Relaxed point defects in YF3 (Pnma)

Each is one defect in a periodic cell, named by the atoms that it adds and removes. Nearby atoms may have rearranged, and its site needn't be the most stable one. Unless it was free, the lattice is the bulk crystal's, which may come from another functional.

One interstitial H atom (F72HY24, charge +1), loosely relaxed in r2SCAN:
97
Lattice="6.3779 -6.8623 4.3746 -6.3779 -6.8623 -4.3746 6.3779 0 -8.7491" pbc="T T T"
F 2.169 -6.402 -11.497
Y 2.282 -8.605 -10.719
F 4.131 -7.127 -10.229
H 3.618 -6.337 -9.477
F 1.073 -7.268 -9.289
F 3.173 -5.375 -9.187
Y 5.552 -8.61 -8.976
Y 5.527 -1.716 -9.039
Y 0.797 -5.144 -8.433
F 3.346 -8.545 -8.332
F 5.305 -10.733 -8.221
F -1.062 -6.421 -8.222
F 5.327 -6.441 -8.165
F 5.296 -3.873 -8.211
F 2.23 -3.89 -7.169
F 2.139 -10.715 -7.076
F 8.473 -10.712 -7.086
F 2.177 -6.405 -7.09
F 8.501 -6.418 -7.103
F 8.493 -3.86 -7.106
F 6.493 -1.713 -6.955
F 0.143 -8.553 -6.939
F 6.514 -8.591 -6.929
Y 4.021 -12.007 -6.815
Y 4.094 -5.138 -6.704
Y 2.358 -8.57 -6.276
Y 8.715 -8.543 -6.293
Y 2.368 -1.707 -6.31
F 6.236 -12.013 -6.166
F -0.123 -5.138 -6.21
F 6.273 -5.126 -6.153
F 4.249 -9.856 -6.029
F -2.156 -7.266 -6.031
F 4.252 -7.294 -6
F 4.25 -2.982 -6.006
F 4.244 -0.427 -6.024
F 7.445 -9.877 -4.888
F 1.046 -9.844 -4.892
F -5.333 -7.295 -4.896
F 1.057 -7.277 -4.898
F 7.429 -7.293 -4.893
F 1.1 -3.003 -4.946
F 7.431 -2.978 -4.896
F -3.334 -5.085 -4.785
F 9.42 -5.127 -4.769
F 3.048 -11.997 -4.741
Y -0.839 -8.572 -4.662
F 3.063 -5.139 -4.719
Y 5.542 -8.573 -4.631
Y 5.535 -1.704 -4.621
Y 0.821 -11.993 -4.101
Y 0.868 -5.141 -4.117
Y 7.224 -5.137 -4.081
F 3.318 -8.571 -3.987
F 9.711 -8.57 -4.008
F -3.031 -8.542 -3.959
F 3.333 -1.697 -3.978
F 5.316 -10.725 -3.856
F -1.068 -6.414 -3.859
F -1.005 -3.818 -3.945
F -1.07 -10.707 -3.839
F 5.323 -6.413 -3.842
F 11.682 -6.434 -3.843
F 5.322 -3.855 -3.839
F 2.107 -13.269 -2.701
F 2.107 -10.71 -2.71
F 2.114 -6.411 -2.693
F 8.522 -6.423 -2.714
Y -2.354 -5.005 -2.703
F 2.122 -3.855 -2.709
F 6.523 -8.571 -2.569
F 0.129 -1.715 -2.594
Y 3.998 -11.992 -2.498
F 0.077 -8.536 -2.544
Y 4.028 -5.132 -2.436
Y 2.334 -8.567 -1.922
Y 2.337 -1.699 -1.936
F -0.173 -11.996 -1.791
F -0.208 -5.117 -1.836
F 6.238 -5.134 -1.798
F -2.172 -9.786 -1.661
F 4.234 -9.843 -1.693
F 4.226 -7.281 -1.668
F -2.16 -3.013 -1.681
F 4.227 -2.976 -1.656
F 1.043 -9.866 -0.522
F 1.034 -7.297 -0.519
F 7.451 -7.28 -0.534
F 1.044 -2.987 -0.528
F 3.037 -5.133 -0.385
Y 5.56 -8.531 -0.322
Y 0.822 -5.142 0.236
Y 0.794 -12.022 0.271
F 3.339 -8.597 0.382
F 5.316 -6.411 0.515
Y 4.011 -5.133 1.914
F 4.238 -7.29 2.7

One interstitial H atom (F72HY24, charge -1), loosely relaxed in r2SCAN:
97
Lattice="6.3779 -6.8623 4.3746 -6.3779 -6.8623 -4.3746 6.3779 0 -8.7491" pbc="T T T"
F 2.126 -6.446 -11.399
Y 2.349 -8.569 -10.631
F 1.016 -7.29 -9.227
Y 5.562 -8.615 -9.003
F 3.01 -5.157 -9.045
Y 5.563 -1.701 -9.005
F 3.324 -8.574 -8.355
Y 0.724 -5.155 -8.387
F 5.41 -13.304 -8.201
F 5.41 -10.737 -8.201
F 5.323 -6.44 -8.219
F 5.323 -3.875 -8.22
F -1.155 -6.457 -8.137
F 2.146 -10.718 -7.141
F 8.491 -6.446 -7.064
F 8.493 -3.866 -7.065
F 8.498 -10.731 -7.019
F 0.115 -8.547 -6.957
F 2.091 -6.434 -7.034
F 2.093 -3.877 -7.034
Y 4.056 -12.019 -6.862
F 6.526 -8.587 -6.936
F 6.528 -1.728 -6.937
Y 4.001 -5.157 -6.841
Y 2.336 -8.589 -6.292
Y 8.725 -8.607 -6.256
Y 2.337 -1.723 -6.294
F 6.226 -5.156 -6.172
F 4.248 -7.296 -6.065
F -0.195 -5.154 -6.117
F 4.249 -3.018 -6.065
F 6.119 -12.019 -6.003
F 4.23 -9.856 -6.041
F 4.231 -0.457 -6.04
F -2.198 -7.305 -5.929
F 0.979 -9.872 -5.001
F 2.959 -12.018 -4.912
F -5.254 -7.341 -4.919
F 1.064 -7.323 -4.88
F 7.417 -7.314 -4.897
F 1.066 -2.989 -4.879
F 7.418 -2.999 -4.898
F 7.393 -9.884 -4.849
F 9.439 -5.156 -4.768
F 3.064 -5.156 -4.749
Y -0.848 -8.583 -4.614
Y 5.522 -8.6 -4.641
Y 5.524 -1.713 -4.643
F -2.959 -5.147 -4.408
Y 0.853 -12.018 -4.095
Y 0.844 -5.156 -4.1
Y 7.221 -5.156 -4.105
F 9.702 -8.602 -3.981
F 3.346 -8.469 -4.016
F 3.348 -1.845 -4.017
F -3.03 -8.628 -3.921
F -1.058 -10.735 -3.847
F 5.222 -10.718 -3.764
F 5.329 -6.437 -3.843
F 5.33 -3.875 -3.842
F -0.95 -6.478 -3.728
F -0.946 -3.833 -3.725
F 2.238 -13.523 -3.031
F 2.236 -10.515 -3.029
F 8.524 -6.455 -2.767
F 2.14 -6.421 -2.702
F 2.141 -3.892 -2.702
F 0.136 -8.619 -2.55
F 6.489 -8.627 -2.579
F 0.136 -1.69 -2.55
Y 4.045 -5.157 -2.453
Y 3.875 -12.018 -2.302
Y -2.305 -5.157 -2.326
Y 2.357 -8.553 -1.941
Y 2.356 -1.76 -1.944
F -0.286 -12.024 -1.791
F 6.242 -5.156 -1.802
F 4.246 -7.301 -1.652
F -0.101 -5.159 -1.732
F 4.246 -3.012 -1.652
H 1.97 -12.032 -1.557
F -2.148 -9.877 -1.625
F 4.182 -9.87 -1.558
F -2.123 -7.32 -1.613
F -2.126 -2.995 -1.615
F 7.357 -7.301 -0.628
F 1.12 -9.838 -0.548
F 1.056 -7.3 -0.52
F 1.057 -3.016 -0.523
F 3.044 -5.156 -0.376
Y 5.53 -8.594 -0.243
Y 0.992 -12.019 0.16
Y 0.834 -5.157 0.308
F 3.345 -8.55 0.45
F 5.319 -6.44 0.524
Y 4.004 -5.158 1.902
F 4.229 -7.301 2.746

One interstitial H atom (F144HY48, atomic moments summing to 0.7 μB), relaxed in r2SCAN:
193
Lattice="0 -13.7245 0 12.7558 -6.8623 0 0 -6.8623 13.1237" pbc="T T T"
Y 7.234 -12.009 0.28
Y 0.842 -5.147 0.275
Y 7.216 -5.147 0.273
F 3.335 -15.439 0.392
F 9.715 -15.441 0.392
Y 0.807 -12.009 0.367
F 3.335 -8.581 0.392
F 9.715 -8.576 0.392
F 11.708 -13.294 0.528
F 11.708 -10.725 0.528
F 5.325 -6.428 0.528
F 5.326 -3.864 0.528
F 11.687 -20.165 0.562
F 11.687 -17.578 0.562
F 5.373 -13.304 0.556
F 5.373 -10.714 0.557
F 8.507 -17.587 1.669
F 2.131 -13.293 1.698
F 8.524 -13.291 1.669
F 2.131 -10.727 1.699
F 8.524 -10.726 1.669
F 2.138 -6.43 1.666
F 8.507 -6.43 1.669
F 2.138 -3.864 1.666
F 6.528 -15.45 1.813
F 0.147 -8.586 1.807
F 6.529 -8.567 1.813
F 0.147 -1.708 1.807
Y 10.384 -18.871 1.931
Y 4.05 -12.009 1.934
Y 10.415 -12.009 1.922
Y 4.03 -5.147 1.918
Y 2.357 -15.44 2.468
Y 8.734 -15.439 2.465
Y 2.356 -8.578 2.468
Y 8.735 -8.578 2.465
F 12.592 -18.871 2.611
F 6.258 -12.009 2.59
F 12.623 -12.009 2.57
F 6.237 -5.147 2.579
F 4.248 -16.724 2.717
F 10.613 -16.725 2.733
F 4.252 -14.162 2.719
F 10.63 -14.158 2.717
F 4.252 -9.856 2.719
F 10.63 -9.859 2.717
F 4.248 -7.294 2.717
F 10.613 -7.292 2.734
F 7.441 -16.723 3.862
F 1.056 -14.159 3.868
F 7.439 -14.158 3.857
F 1.056 -9.86 3.867
F 7.439 -9.858 3.857
F 1.056 -7.296 3.851
F 7.441 -7.294 3.861
F 1.056 -2.998 3.851
F 9.423 -18.87 4.004
F 3.051 -12.009 4.013
F 9.433 -12.008 3.998
F 3.052 -5.146 3.99
Y 5.548 -15.441 4.107
Y 11.92 -15.443 4.111
Y 5.548 -8.576 4.107
Y 11.921 -8.575 4.111
Y 0.842 -5.147 4.64
Y 7.217 -18.871 4.654
Y 0.839 -12.009 4.668
Y 7.221 -12.009 4.653
F 3.335 -15.439 4.763
F 9.711 -15.436 4.77
F 3.335 -8.579 4.763
F 9.712 -8.583 4.77
F 11.701 -20.154 4.915
F 5.328 -17.587 4.904
F 11.7 -17.589 4.915
F 5.33 -13.292 4.905
F 11.705 -13.291 4.9
F 5.33 -10.726 4.905
F 11.705 -10.727 4.9
F 5.327 -6.431 4.903
F 8.513 -20.153 6.048
F 2.137 -17.586 6.03
F 8.513 -17.59 6.049
F 8.515 -13.292 6.043
F 8.514 -10.727 6.044
F 2.137 -6.432 6.03
F 2.136 -13.29 6.053
F 2.136 -10.727 6.053
F 0.143 -15.433 6.18
F 6.523 -15.442 6.183
F 0.142 -8.586 6.18
F 6.523 -8.575 6.183
Y 4.028 -18.871 6.284
Y 10.405 -18.871 6.299
Y 4.031 -12.009 6.295
Y 10.403 -12.009 6.285
Y 2.357 -15.437 6.835
Y 8.731 -15.441 6.839
Y 2.357 -8.581 6.835
Y 8.731 -8.578 6.839
F 6.24 -12.01 6.948
F 12.62 -12.009 6.931
F 6.239 -18.872 6.951
F 12.618 -18.871 6.956
F 10.622 -21.02 7.096
F 4.247 -16.72 7.091
F 10.622 -16.723 7.095
F 4.251 -14.156 7.087
F 10.625 -14.156 7.089
F 4.252 -9.861 7.085
F 10.625 -9.862 7.089
F 4.246 -7.297 7.092
F 7.434 -21.019 8.231
F 1.047 -16.721 8.2
F 7.433 -16.724 8.231
F 1.058 -14.159 8.234
F 7.432 -14.159 8.225
F 1.058 -9.859 8.233
F 7.432 -9.86 8.225
F 1.047 -7.297 8.2
F 3.045 -18.871 8.323
F 9.43 -18.871 8.371
F 3.051 -12.009 8.373
F 9.424 -12.009 8.364
Y 11.92 -22.301 8.483
Y 5.542 -15.44 8.482
Y 11.92 -15.442 8.483
Y 5.542 -8.579 8.482
Y 7.223 -18.872 9.021
Y 0.842 -12.009 9.027
Y 7.212 -12.009 9.021
Y 0.842 -5.147 8.966
F 9.709 -22.305 9.135
F 3.339 -15.42 9.136
F 9.709 -15.438 9.135
F 3.339 -8.599 9.136
F 11.714 -24.453 9.268
F 5.325 -20.152 9.285
F 11.705 -20.153 9.28
F 5.325 -17.593 9.284
F 11.705 -17.589 9.28
F 5.326 -13.292 9.278
F 11.714 -13.289 9.268
F 5.326 -10.728 9.277
F 2.183 -20.2 10.313
F 2.182 -17.545 10.315
F 8.519 -20.152 10.415
F 8.518 -17.591 10.415
F 2.137 -13.29 10.421
F 8.498 -13.296 10.411
F 2.137 -10.729 10.422
F 8.497 -10.722 10.411
F 6.519 -22.299 10.556
F 0.15 -15.445 10.555
F 6.52 -15.444 10.556
F 0.15 -8.574 10.555
Y 4.059 -18.872 10.692
Y 10.41 -18.871 10.671
Y 4.031 -12.009 10.669
Y 10.384 -12.009 10.653
Y 8.732 -22.302 11.211
Y 2.36 -15.434 11.217
Y 8.732 -15.441 11.212
Y 2.36 -8.585 11.217
F 6.25 -18.871 11.33
F 12.621 -18.872 11.325
F 6.235 -12.009 11.325
F 12.481 -25.733 11.376
F 10.614 -23.583 11.461
F 4.247 -21.016 11.48
F 10.627 -21.021 11.464
F 4.248 -16.727 11.479
F 10.627 -16.722 11.465
F 4.249 -14.158 11.468
F 10.615 -14.16 11.461
F 4.25 -9.86 11.467
H 1.668 -18.876 11.574
F 7.434 -23.585 12.602
F 7.45 -21.023 12.601
F 1.06 -16.74 12.601
F 7.451 -16.719 12.601
F 1.058 -14.163 12.605
F 7.435 -14.158 12.603
F 1.058 -9.856 12.605
F 1.06 -7.278 12.6
F 9.441 -18.872 12.747
F 3.052 -12.009 12.743
F 9.419 -12.009 12.742
Y 5.55 -22.3 12.864
Y 11.921 -22.309 12.854
F 3.216 -18.871 12.864
Y 5.55 -15.443 12.864
Y 11.921 -15.434 12.854
